Relaxed point defects in Rb3LiHf11Te24 (P-1)

Each is one defect in a periodic cell, named by the atoms that it adds and removes. Nearby atoms may have rearranged, and its site needn't be the most stable one. Unless it was free, the lattice is the bulk crystal's, which may come from another functional.

One interstitial Cu atom (CuHf22Li2Rb6Te48), relaxed in r2SCAN+rVV10 with the lattice free:
79
Lattice="7.0021 -12.1224 -0.0194 -7.0332 -12.1452 -0.0068 -5.8152 -14.2215 -15.6284" pbc="T T T"
Li -11.143 -25.29 -15.409
Te -5.34 -35.331 -14.015
Te -5.279 -31.381 -14.028
Te -8.792 -29.382 -14.015
Te -1.776 -29.376 -13.99
Te -5.266 -27.342 -14.032
Te -8.668 -25.323 -14.034
Te -1.764 -25.311 -13.976
Te -5.252 -23.312 -14.022
Te -8.765 -21.279 -13.998
Te -1.747 -21.279 -14.018
Te -5.252 -19.263 -14.011
Te -5.302 -15.266 -13.968
Hf -4.14 -29.365 -12.372
Hf -4.079 -21.308 -12.377
Hf -0.566 -19.282 -12.351
Hf -4.102 -33.488 -12.323
Hf -7.682 -27.298 -12.341
Hf -0.524 -27.289 -12.26
Hf -4.16 -25.341 -12.326
Hf -7.669 -23.351 -12.325
Hf -0.487 -23.309 -12.29
Hf -7.543 -19.248 -12.324
Hf -4.081 -17.168 -12.292
Te -2.918 -31.353 -10.652
Te -6.445 -29.393 -10.634
Te -2.972 -27.357 -10.61
Te -6.455 -25.339 -10.567
Te 0.528 -25.314 -10.579
Te -9.903 -23.267 -10.614
Te -2.954 -23.304 -10.626
Te -6.397 -21.281 -10.621
Te 0.599 -21.263 -10.557
Te -2.903 -19.294 -10.628
Te -2.903 -15.234 -10.636
Te -6.415 -17.252 -10.542
Rb -8.764 -21.252 -7.9
Rb 2.88 -17.305 -7.858
Rb -1.771 -17.219 -7.903
Rb -4.008 -13.185 -7.936
Rb -1.797 -25.311 -7.83
Rb -4.089 -21.257 -7.818
Te -6.452 -17.219 -5.15
Te 3.965 -15.253 -5.18
Te -6.314 -13.119 -5.188
Te -2.951 -23.244 -5.089
Te 0.562 -21.224 -5.148
Te -2.953 -19.185 -5.092
Te 0.548 -17.177 -5.087
Te -2.9 -15.172 -5.078
Te 0.579 -13.145 -5.129
Te -2.922 -11.127 -5.088
Te 0.573 -9.089 -5.092
Te -2.948 -7.136 -5.064
Cu -1.067 -26.526 -3.924
Hf -1.784 -21.296 -3.418
Hf -5.298 -19.2 -3.37
Hf 1.67 -19.208 -3.377
Hf -5.332 -15.161 -3.416
Hf -1.716 -13.116 -3.368
Hf 1.82 -11.164 -3.387
Hf -5.32 -11.103 -3.353
Hf -1.778 -5.019 -3.398
Hf -1.783 -17.188 -3.332
Hf 1.737 -15.101 -3.315
Hf -1.72 -9.118 -3.341
Te -0.578 -23.228 -1.736
Te -0.611 -19.218 -1.684
Te -4.109 -17.207 -1.691
Te 2.907 -17.183 -1.703
Te -0.635 -15.165 -1.663
Te -4.109 -13.162 -1.709
Te 2.845 -13.149 -1.693
Te -0.586 -11.128 -1.67
Te -4.074 -9.071 -1.683
Te 2.926 -9.097 -1.698
Te -0.585 -7.1 -1.686
Te -0.493 -3.205 -1.616
Li 5.272 -13.178 -0.203
